Relaxed crystal structures

Nb2Se3 (P21/m), relaxed in PBEsol:
{"group": "P2_1/m", "cell": {"a": 6.523, "b": 3.371, "c": 9.132, "beta": 103.65}, "sites": [["Nb", "2e", 0.1129, 0.25, 0.1356], ["Nb", "2e", 0.3133, 0.25, 0.5021], ["Se", "2e", 0.5195, 0.25, 0.2948], ["Se", "2e", 0.7253, 0.25, 0.016], ["Se", "2e", 0.9784, 0.25, 0.6571]]}
